Relaxed structures: P6/mmm YB2(10-10) on Fm-3m Cu(111)

4 cells of YB2(10-10) on 9 of Cu(111), with [2-423] along [10-1]; the film is strained by −0.5% and −1.9% in the plane and +0.5% along its normal. The learned potential PET-MAD placed the film on the substrate, for up to three pairs of terminations. DFT then relaxed up to 6 Å on each side of the interface, with the rest of the substrate held and the rest of the film rigid, and the same atoms of each slab alone.

The interface (40 B, 54 Cu and 20 Y atoms), relaxed in r2SCAN+rVV10:
114
Lattice="7.5718 0 0 -3.7859 6.5574 0 0 0 38.4" pbc="T T F"
Cu 1.262 0.724 6.757
Cu 3.786 0.724 6.757
Cu 6.31 0.724 6.757
Cu 0.001 2.909 6.757
Cu 2.524 2.909 6.757
Cu 5.048 2.909 6.757
Cu -1.261 5.095 6.757
Cu 1.262 5.095 6.757
Cu 3.786 5.095 6.757
Cu 0 1.452 8.785
Cu 2.524 1.452 8.785
Cu 5.048 1.452 8.785
Cu -1.262 3.638 8.785
Cu 1.262 3.638 8.785
Cu 3.786 3.638 8.785
Cu -2.524 5.824 8.785
Cu 0 5.824 8.785
Cu 2.524 5.824 8.785
Cu 0.005 0.002 10.818
Cu 2.529 0.002 10.818
Cu 5.053 0.002 10.818
Cu -1.257 2.188 10.818
Cu 1.267 2.188 10.818
Cu 3.791 2.188 10.818
Cu -2.519 4.374 10.818
Cu 0.005 4.374 10.818
Cu 2.529 4.374 10.818
Cu 3.791 5.101 12.836
Cu 1.269 0.74 12.866
Cu 3.788 0.725 12.883
Cu 6.332 0.727 12.851
Cu 0.007 2.916 12.895
Cu 2.518 2.91 12.886
Cu 5.059 2.928 12.854
Cu -1.248 5.092 12.866
Cu 1.257 5.09 12.88
Cu 5.098 1.482 14.845
Cu -2.502 5.842 14.85
Cu 0.013 1.486 14.949
Cu 3.763 3.672 14.876
Cu 2.52 5.803 14.868
Cu 2.509 1.439 14.966
Cu -1.238 3.636 14.959
Cu 1.26 3.648 15.018
Cu -0.032 5.826 14.96
Cu 5.061 0.083 16.823
Cu 3.89 2.181 16.806
Cu -2.56 4.44 16.829
Cu 3.799 6.488 16.799
Cu 1.281 2.178 17.134
Cu -0.015 4.42 17.129
Cu -1.197 2.208 17.159
Cu 2.509 4.354 17.166
Cu 2.536 0.043 17.575
B 0.178 0.9 18.47
B 2.934 2.481 18.466
B -1.617 3.975 18.474
B 1.161 5.59 18.468
B 4.453 3.239 19.15
B 2.557 6.517 19.152
B 1.622 1.581 19.267
B -0.293 4.896 19.274
Y 4.004 0.798 20.044
Y -2.675 5.684 20.038
Y -0.743 2.423 20.156
Y 2.075 4.05 20.15
B 1.624 1.581 21.128
B 4.449 3.24 21.112
B -0.294 4.898 21.121
B 2.558 6.516 21.113
B 0.194 0.773 22.034
B 3.034 2.414 22.033
B -1.706 4.064 22.031
B 1.136 5.706 22.033
Y 5.396 1.6 22.983
Y 0.664 3.239 22.981
Y 3.505 4.878 22.982
Y -1.228 6.518 22.981
B 0.191 0.78 23.944
B 3.031 2.42 23.944
B -1.702 4.059 23.944
B 1.138 5.698 23.944
B 1.611 1.6 24.891
B 4.45 3.24 24.891
B -0.282 4.879 24.891
B 2.558 6.518 24.891
Y 3.977 0.78 25.852
Y -0.755 2.42 25.852
Y 2.084 4.059 25.852
Y -2.648 5.698 25.852
B 1.611 1.598 26.808
B 4.45 3.238 26.808
B -0.282 4.877 26.808
B 2.557 6.516 26.808
B 0.192 0.779 27.729
B 3.032 2.418 27.729
B -1.701 4.058 27.729
B 1.139 5.697 27.729
Y 5.4 1.598 28.745
Y 0.668 3.237 28.745
Y 3.507 4.877 28.745
Y -1.225 6.516 28.745
B 0.193 0.78 29.703
B 3.032 2.419 29.703
B -1.7 4.059 29.703
B 1.139 5.698 29.703
B 1.613 1.596 30.565
B 4.453 3.235 30.565
B -0.28 4.875 30.565
B 2.56 6.514 30.565
Y 3.977 0.781 31.688
Y -0.755 2.421 31.688
Y 2.084 4.06 31.688
Y -2.648 5.699 31.688

The strained slab of P6/mmm YB2(10-10) alone (40 B and 20 Y atoms), relaxed in r2SCAN+rVV10:
60
Lattice="7.5718 0 0 -3.7859 6.5574 0 0 0 26.88" pbc="T T F"
B 0.188 0.787 6.904
B 3.027 2.427 6.904
B -1.705 4.066 6.904
B 1.134 5.705 6.905
B 1.607 1.607 7.377
B 4.447 3.246 7.377
B -0.286 4.885 7.377
B 2.554 6.525 7.377
Y 3.973 0.787 8.443
Y -0.759 2.426 8.443
Y 2.08 4.066 8.443
Y -2.652 5.705 8.443
B 1.607 1.607 9.436
B 4.446 3.246 9.436
B -0.286 4.886 9.436
B 2.553 6.525 9.436
B 0.188 0.787 10.346
B 3.027 2.426 10.346
B -1.705 4.066 10.346
B 1.134 5.705 10.346
Y 5.393 1.607 11.291
Y 0.66 3.246 11.291
Y 3.5 4.886 11.291
Y -1.233 6.525 11.291
B 0.187 0.788 12.248
B 3.026 2.427 12.248
B -1.706 4.066 12.248
B 1.134 5.706 12.248
B 1.607 1.607 13.196
B 4.446 3.247 13.196
B -0.286 4.886 13.196
B 2.554 6.526 13.196
Y 3.973 0.788 14.157
Y -0.759 2.427 14.157
Y 2.08 4.066 14.157
Y -2.652 5.706 14.157
B 1.606 1.606 15.113
B 4.446 3.245 15.113
B -0.287 4.884 15.113
B 2.553 6.524 15.113
B 0.188 0.786 16.034
B 3.028 2.426 16.034
B -1.705 4.065 16.034
B 1.135 5.704 16.034
Y 5.396 1.605 17.05
Y 0.664 3.245 17.05
Y 3.503 4.884 17.05
Y -1.229 6.524 17.05
B 0.189 0.787 18.008
B 3.028 2.427 18.008
B -1.704 4.066 18.008
B 1.135 5.705 18.008
B 1.609 1.603 18.87
B 4.449 3.243 18.87
B -0.284 4.882 18.87
B 2.556 6.521 18.87
Y 3.973 0.789 19.993
Y -0.759 2.428 19.993
Y 2.08 4.067 19.993
Y -2.652 5.707 19.993

The interface (40 B, 54 Cu and 20 Y atoms), relaxed in r2SCAN+rVV10:
114
Lattice="7.5718 0 0 -3.7859 6.5574 0 0 0 38.4" pbc="T T F"
Cu 1.262 0.724 6.833
Cu 3.786 0.724 6.833
Cu 6.31 0.724 6.833
Cu 0.001 2.909 6.833
Cu 2.524 2.909 6.833
Cu 5.048 2.909 6.833
Cu -1.261 5.095 6.833
Cu 1.262 5.095 6.833
Cu 3.786 5.095 6.833
Cu 0 1.452 8.861
Cu 2.524 1.452 8.861
Cu 5.048 1.452 8.861
Cu -1.262 3.638 8.861
Cu 1.262 3.638 8.861
Cu 3.786 3.638 8.861
Cu -2.524 5.824 8.861
Cu 0 5.824 8.861
Cu 2.524 5.824 8.861
Cu 0.005 0.002 10.893
Cu 2.529 0.002 10.893
Cu 5.053 0.002 10.893
Cu -1.257 2.188 10.893
Cu 1.267 2.188 10.893
Cu 3.791 2.188 10.893
Cu -2.519 4.374 10.893
Cu 0.005 4.374 10.893
Cu 2.529 4.374 10.893
Cu 1.271 0.722 12.929
Cu 3.803 0.71 12.942
Cu 6.306 0.722 12.917
Cu 0.004 2.919 12.929
Cu 2.542 2.92 12.938
Cu 1.258 5.116 12.943
Cu 5.059 2.907 12.966
Cu -1.264 5.095 12.964
Cu 3.79 5.105 12.966
Cu -0.041 1.434 14.917
Cu 2.576 1.432 14.929
Cu 1.268 3.698 14.932
Cu 5.044 1.415 15.017
Cu -1.243 3.634 15.032
Cu 3.827 3.664 15.031
Cu -2.52 5.848 15.032
Cu 2.489 5.846 15.018
Cu -0.058 5.792 15.103
Cu 1.267 2.183 16.736
Cu 7.528 0.007 17.055
Cu 6.294 2.137 17.057
Cu 3.825 2.232 17.055
Cu 2.594 4.378 17.056
Cu -2.309 4.491 17.144
Cu 1.105 6.462 17.162
Cu 2.437 0.188 17.302
Cu 0.127 4.193 17.301
B 3.625 1.222 18.78
B -1.055 3.146 18.781
B 1.617 4.694 18.783
B -2.839 6.231 18.777
Y 1.284 2.184 19.44
Y 6.061 0.569 19.508
Y 4.081 3.798 19.498
Y -0.611 5.463 19.65
B 3.653 1.359 20.515
B -1.086 3.01 20.516
B 1.753 4.647 20.517
B -2.972 6.277 20.515
B 2.227 0.549 21.49
B 5.069 2.184 21.46
B 0.34 3.819 21.491
B 3.177 5.462 21.461
Y -0.133 1.366 22.396
Y 2.699 3.001 22.395
Y -2.033 4.64 22.427
Y 0.814 6.284 22.428
B 2.226 0.548 23.399
B 5.069 2.184 23.389
B 0.34 3.818 23.399
B 3.176 5.462 23.389
B 3.649 1.364 24.331
B -1.083 3.003 24.331
B 1.756 4.642 24.331
B -2.976 6.282 24.331
Y 6.015 0.544 25.292
Y 1.283 2.183 25.292
Y 4.122 3.823 25.292
Y -0.61 5.462 25.292
B 3.649 1.364 26.253
B -1.083 3.003 26.253
B 1.756 4.642 26.253
B -2.976 6.282 26.253
B 2.231 0.543 27.181
B 5.07 2.183 27.181
B 0.338 3.822 27.181
B 3.177 5.461 27.181
Y -0.135 1.364 28.19
Y 2.704 3.003 28.19
Y -2.028 4.642 28.19
Y 0.811 6.282 28.19
B 2.23 0.544 29.075
B 5.07 2.183 29.075
B 0.337 3.823 29.075
B 3.177 5.462 29.075
B 3.649 1.362 29.964
B -1.084 3.002 29.964
B 1.756 4.641 29.964
B -2.976 6.281 29.964
Y 6.009 0.554 31.347
Y 1.276 2.193 31.347
Y 4.116 3.832 31.347
Y -0.617 5.472 31.347
B 3.64 1.379 31.601
B -1.093 3.018 31.601
B 1.747 4.657 31.601
B -2.986 6.297 31.601

The strained slab of P6/mmm YB2(10-10) alone (40 B and 20 Y atoms), relaxed in r2SCAN+rVV10:
60
Lattice="7.5718 0 0 -3.7859 6.5574 0 0 0 25.92" pbc="T T F"
B 3.642 1.361 6.65
B -1.09 3 6.65
B 1.749 4.639 6.65
B -2.983 6.279 6.65
Y 6.009 0.538 6.878
Y 1.277 2.177 6.881
Y 4.116 3.816 6.878
Y -0.616 5.456 6.881
B 3.64 1.364 8.278
B -1.093 3.004 8.278
B 1.746 4.643 8.278
B -2.985 6.282 8.278
B 2.223 0.538 9.175
B 5.063 2.177 9.174
B 0.331 3.817 9.175
B 3.17 5.456 9.175
Y -0.145 1.362 10.065
Y 2.694 3.001 10.064
Y -2.038 4.641 10.065
Y 0.801 6.28 10.065
B 2.223 0.538 11.073
B 5.063 2.178 11.073
B 0.33 3.817 11.073
B 3.17 5.456 11.073
B 3.643 1.359 12
B -1.09 2.998 12
B 1.75 4.637 12
B -2.983 6.277 12
Y 6.009 0.539 12.961
Y 1.276 2.178 12.961
Y 4.116 3.817 12.961
Y -0.617 5.457 12.961
B 3.642 1.358 13.922
B -1.09 2.998 13.922
B 1.749 4.637 13.922
B -2.983 6.276 13.922
B 2.224 0.538 14.851
B 5.063 2.177 14.851
B 0.331 3.817 14.851
B 3.17 5.456 14.851
Y -0.142 1.358 15.859
Y 2.697 2.998 15.859
Y -2.035 4.637 15.859
Y 0.804 6.277 15.859
B 2.223 0.539 16.744
B 5.063 2.178 16.744
B 0.33 3.817 16.744
B 3.17 5.457 16.744
B 3.642 1.357 17.633
B -1.09 2.997 17.633
B 1.749 4.636 17.633
B -2.983 6.275 17.633
Y 6.002 0.548 19.016
Y 1.27 2.188 19.016
Y 4.109 3.827 19.016
Y -0.623 5.466 19.016
B 3.633 1.373 19.27
B -1.099 3.013 19.27
B 1.74 4.652 19.27
B -2.992 6.291 19.27

The interface (40 B, 54 Cu and 20 Y atoms), relaxed in r2SCAN+rVV10:
114
Lattice="7.5718 0 0 -3.7859 6.5574 0 0 0 40.32" pbc="T T F"
Cu 1.262 0.724 7.22
Cu 3.786 0.724 7.22
Cu 6.31 0.724 7.22
Cu 0.001 2.909 7.22
Cu 2.524 2.909 7.22
Cu 5.048 2.909 7.22
Cu -1.261 5.095 7.22
Cu 1.262 5.095 7.22
Cu 3.786 5.095 7.22
Cu 0 1.452 9.247
Cu 2.524 1.452 9.247
Cu 5.048 1.452 9.247
Cu -1.262 3.638 9.247
Cu 1.262 3.638 9.247
Cu 3.786 3.638 9.247
Cu -2.524 5.824 9.247
Cu 0 5.824 9.247
Cu 2.524 5.824 9.247
Cu 0.005 0.002 11.28
Cu 2.529 0.002 11.28
Cu 5.053 0.002 11.28
Cu -1.257 2.188 11.28
Cu 1.267 2.188 11.28
Cu 3.791 2.188 11.28
Cu -2.519 4.374 11.28
Cu 0.005 4.374 11.28
Cu 2.529 4.374 11.28
Cu 1.259 0.725 13.342
Cu 3.79 0.732 13.316
Cu 6.317 0.739 13.331
Cu -0.003 2.914 13.337
Cu 2.526 2.921 13.319
Cu 5.058 2.918 13.332
Cu -1.268 5.102 13.341
Cu 1.267 5.101 13.32
Cu 3.794 5.106 13.329
Cu 2.526 1.472 15.343
Cu 0.008 5.827 15.345
Cu 0.008 1.451 15.415
Cu 5.05 1.464 15.37
Cu 1.248 3.639 15.359
Cu 3.808 3.645 15.356
Cu -1.263 3.659 15.413
Cu -2.544 5.822 15.431
Cu 2.535 5.853 15.353
Cu 2.549 0.023 17.345
Cu 2.526 4.383 17.294
Cu 3.773 2.204 17.414
Cu 6.301 2.19 17.434
Cu 1.268 6.548 17.397
Cu 1.298 2.196 17.457
Cu 0.02 4.409 17.477
Cu 7.556 0.019 17.607
Cu 5.049 4.357 17.579
Y 4.757 1.217 20.014
Y 0.007 2.846 20.016
Y 2.854 4.488 20
Y -1.863 6.136 20.011
B 7.12 0.391 21.244
B 2.386 2.032 21.247
B 5.225 3.673 21.247
B 0.493 5.309 21.247
B 0.967 1.213 22.062
B 3.805 2.853 22.058
B -0.927 4.492 22.063
B 1.913 6.13 22.056
Y 3.334 0.394 23.003
Y 6.171 2.031 23.002
Y 1.439 3.671 23.002
Y 4.279 5.311 22.998
B 0.966 1.211 23.994
B 3.807 2.852 23.995
B -0.927 4.49 23.994
B 1.915 6.13 23.995
B 7.118 0.393 24.92
B 2.386 2.033 24.921
B 5.226 3.672 24.921
B 0.493 5.311 24.921
Y 4.752 1.212 25.877
Y 0.02 2.852 25.877
Y 2.859 4.491 25.877
Y -1.873 6.131 25.877
B 7.119 0.393 26.837
B 2.386 2.032 26.837
B 5.226 3.671 26.837
B 0.493 5.311 26.837
B 0.967 1.213 27.784
B 3.806 2.852 27.784
B -0.926 4.491 27.784
B 1.913 6.131 27.784
Y 3.334 0.393 28.742
Y 6.173 2.032 28.742
Y 1.441 3.671 28.742
Y 4.28 5.311 28.742
B 0.966 1.211 29.693
B 3.805 2.85 29.693
B -0.927 4.49 29.693
B 1.912 6.129 29.693
B 7.12 0.391 30.602
B 2.388 2.031 30.602
B 5.227 3.67 30.602
B 0.495 5.309 30.602
Y 4.757 1.211 31.618
Y 0.024 2.85 31.618
Y 2.864 4.489 31.618
Y -1.869 6.129 31.618
B 7.121 0.39 32.68
B 2.389 2.03 32.68
B 5.228 3.669 32.68
B 0.496 5.308 32.68
B 0.971 1.211 33.141
B 3.811 2.85 33.141
B -0.922 4.489 33.141
B 1.918 6.129 33.141

The strained slab of P6/mmm YB2(10-10) alone (40 B and 20 Y atoms), relaxed in r2SCAN+rVV10:
60
Lattice="7.5718 0 0 -3.7859 6.5574 0 0 0 26.88" pbc="T T F"
Y 4.751 1.214 6.966
Y 0.019 2.853 6.966
Y 2.858 4.492 6.966
Y -1.874 6.132 6.966
B 7.118 0.394 8.031
B 2.385 2.033 8.031
B 5.225 3.673 8.031
B 0.492 5.312 8.031
B 0.965 1.213 8.9
B 3.805 2.853 8.9
B -0.928 4.492 8.9
B 1.912 6.132 8.9
Y 3.332 0.394 9.841
Y 6.171 2.033 9.841
Y 1.439 3.672 9.841
Y 4.278 5.312 9.841
B 0.966 1.214 10.824
B 3.805 2.853 10.824
B -0.927 4.492 10.824
B 1.912 6.132 10.824
B 7.118 0.394 11.756
B 2.385 2.033 11.756
B 5.225 3.673 11.756
B 0.492 5.312 11.756
Y 4.752 1.214 12.723
Y 0.019 2.853 12.723
Y 2.858 4.492 12.723
Y -1.874 6.132 12.723
B 7.118 0.394 13.683
B 2.385 2.033 13.683
B 5.225 3.673 13.683
B 0.492 5.312 13.683
B 0.966 1.214 14.63
B 3.805 2.853 14.63
B -0.927 4.492 14.63
B 1.912 6.132 14.63
Y 3.333 0.394 15.588
Y 6.172 2.033 15.588
Y 1.44 3.672 15.588
Y 4.279 5.312 15.588
B 0.965 1.212 16.539
B 3.804 2.852 16.539
B -0.928 4.491 16.539
B 1.911 6.13 16.539
B 7.12 0.392 17.448
B 2.387 2.032 17.448
B 5.227 3.671 17.448
B 0.494 5.31 17.448
Y 4.756 1.212 18.463
Y 0.023 2.851 18.463
Y 2.863 4.49 18.463
Y -1.869 6.13 18.463
B 7.12 0.391 19.526
B 2.388 2.031 19.526
B 5.227 3.67 19.526
B 0.495 5.309 19.526
B 0.97 1.212 19.986
B 3.81 2.851 19.986
B -0.923 4.49 19.986
B 1.917 6.13 19.986
